Relaxed crystal structures

Ba3In2(PO4)4 (P21/c), relaxed in HSE06:
{"group": "P2_1/c", "cell": {"a": 8.967, "b": 9.741, "c": 9.191, "beta": 115.51}, "sites": [["Ba", "2a", 0, 0, 0], ["Ba", "4e", 0.2661, 0.1672, 0.4503], ["In", "4e", 0.2591, 0.6296, 0.2625], ["P", "4e", 0.0343, 0.6372, 0.856], ["P", "4e", 0.4129, 0.5826, 0.6863], ["O", "4e", 0.0444, -0.0005, 0.7259], ["O", "4e", 0.081, 0.7089, 0.7311], ["O", "4e", 0.0882, 0.2281, 0.6155], ["O", "4e", 0.1879, 0.5992, 0.0097], ["O", "4e", 0.3004, 0.6136, 0.5087], ["O", "4e", 0.3323, 0.0318, 0.24], ["O", "4e", 0.41, 0.0468, 0.7876], ["O", "4e", 0.4352, 0.7138, 0.7911]]}

Sr3In2(PO4)4 (P21/c), relaxed in HSE06:
{"group": "P2_1/c", "cell": {"a": 8.81, "b": 9.802, "c": 8.907, "beta": 116.41}, "sites": [["Sr", "2a", 0, 0, 0], ["Sr", "4e", 0.2483, 0.1477, 0.456], ["In", "4e", 0.2642, 0.6363, 0.2702], ["P", "4e", 0.0253, 0.6373, 0.8451], ["P", "4e", 0.408, 0.5777, 0.6999], ["O", "4e", 0.0463, -0.0033, 0.7351], ["O", "4e", 0.0716, 0.7079, 0.7155], ["O", "4e", 0.1042, 0.2261, 0.6328], ["O", "4e", 0.1828, 0.6034, 0.0077], ["O", "4e", 0.2903, 0.6155, 0.5175], ["O", "4e", 0.3173, 0.0311, 0.2509], ["O", "4e", 0.4163, 0.0335, 0.7781], ["O", "4e", 0.4461, 0.7062, 0.8149]]}

Ba3In2(AsO4)4 (P21/c), relaxed in HSE06:
{"group": "P2_1/c", "cell": {"a": 8.851, "b": 9.998, "c": 9.396, "beta": 113.91}, "sites": [["Ba", "2a", 0, 0, 0], ["Ba", "4e", 0.265, 0.1835, 0.4282], ["In", "4e", 0.261, 0.6253, 0.2642], ["As", "4e", 0.0501, 0.6318, 0.8682], ["As", "4e", 0.415, 0.592, 0.6789], ["O", "4e", 0.0318, -0.0153, 0.7212], ["O", "4e", 0.0931, 0.7065, 0.7269], ["O", "4e", 0.0883, 0.2288, 0.6031], ["O", "4e", 0.2162, 0.5821, 0.0262], ["O", "4e", 0.2774, 0.6327, 0.4987], ["O", "4e", 0.3324, 0.0361, 0.2354], ["O", "4e", 0.3988, 0.0586, 0.8233], ["O", "4e", 0.45, 0.7259, 0.8004]]}

Sr3In2(AsO4)4 (P21/c), relaxed in HSE06:
{"group": "P2_1/c", "cell": {"a": 8.626, "b": 9.965, "c": 9.133, "beta": 114.48}, "sites": [["Sr", "2a", 0, 0, 0], ["Sr", "4e", 0.2488, 0.1732, 0.4256], ["In", "4e", 0.2666, 0.6294, 0.2717], ["As", "4e", 0.047, 0.6296, 0.8642], ["As", "4e", 0.4134, 0.5884, 0.6876], ["O", "4e", 0.0295, -0.02, 0.7276], ["O", "4e", 0.0874, 0.7047, 0.7172], ["O", "4e", 0.0981, 0.2256, 0.6102], ["O", "4e", 0.2185, 0.5791, 0.0277], ["O", "4e", 0.2657, 0.6359, 0.5058], ["O", "4e", 0.3252, 0.0409, 0.2401], ["O", "4e", 0.4032, 0.0543, 0.8284], ["O", "4e", 0.4605, 0.7179, 0.8213]]}

Ra3In2(PO4)4 (P21/c), relaxed in HSE06:
{"group": "P2_1/c", "cell": {"a": 8.996, "b": 9.74, "c": 9.332, "beta": 114.95}, "sites": [["Ra", "2a", 0, 0, 0], ["Ra", "4e", 0.2769, 0.178, 0.446], ["In", "4e", 0.2562, 0.6272, 0.258], ["P", "4e", 0.0377, 0.6356, 0.861], ["P", "4e", 0.4157, 0.5857, 0.6788], ["O", "4e", 0.0423, -0.0007, 0.7218], ["O", "4e", 0.0843, 0.7092, 0.7387], ["O", "4e", 0.0835, 0.2251, 0.6073], ["O", "4e", 0.1903, 0.5964, 0.0104], ["O", "4e", 0.3072, 0.6152, 0.504], ["O", "4e", 0.3378, 0.0308, 0.2319], ["O", "4e", 0.4061, 0.053, 0.7926], ["O", "4e", 0.4308, 0.7173, 0.7793]]}

InPO4 (Cmcm), relaxed in HSE06:
{"group": "Cmcm", "cell": {"a": 5.324, "b": 8.08, "c": 6.842}, "sites": [["In", "4a", 0, 0, 0], ["P", "4c", 0, 0.3501, 0.25], ["O", "8f", 0, 0.2505, 0.0631], ["O", "8g", 0.2389, 0.4627, 0.25]]}

InAsO4 (Cmcm), relaxed in HSE06:
{"group": "Cmcm", "cell": {"a": 5.574, "b": 8.292, "c": 6.882}, "sites": [["In", "4a", 0, 0, 0], ["As", "4c", 0, 0.3513, 0.25], ["O", "8f", 0, 0.2478, 0.0438], ["O", "8g", 0.2497, 0.4715, 0.25]]}

ScIn(PO4)2 (C2/m), relaxed in HSE06:
{"group": "C2/m", "cell": {"a": 8.072, "b": 5.306, "c": 6.779, "beta": 90.71}, "sites": [["In", "2a", 0, 0, 0], ["Sc", "2c", 0, 0, 0.5], ["P", "4i", 0.3495, 0, 0.2496], ["O", "4i", 0.2525, 0, 0.0569], ["O", "4i", 0.2424, 0, 0.4306], ["O", "8j", 0.4616, 0.2398, 0.2555]]}

ScIn(AsO4)2 (C2/m), relaxed in HSE06:
{"group": "C2/m", "cell": {"a": 8.324, "b": 5.552, "c": 6.801, "beta": 90.71}, "sites": [["In", "2a", 0, 0, 0], ["Sc", "2c", 0, 0, 0.5], ["As", "4i", 0.3502, 0, 0.2497], ["O", "4i", 0.2481, 0, 0.0382], ["O", "4i", 0.2385, 0, 0.4491], ["O", "8j", 0.4697, 0.2504, 0.2557]]}
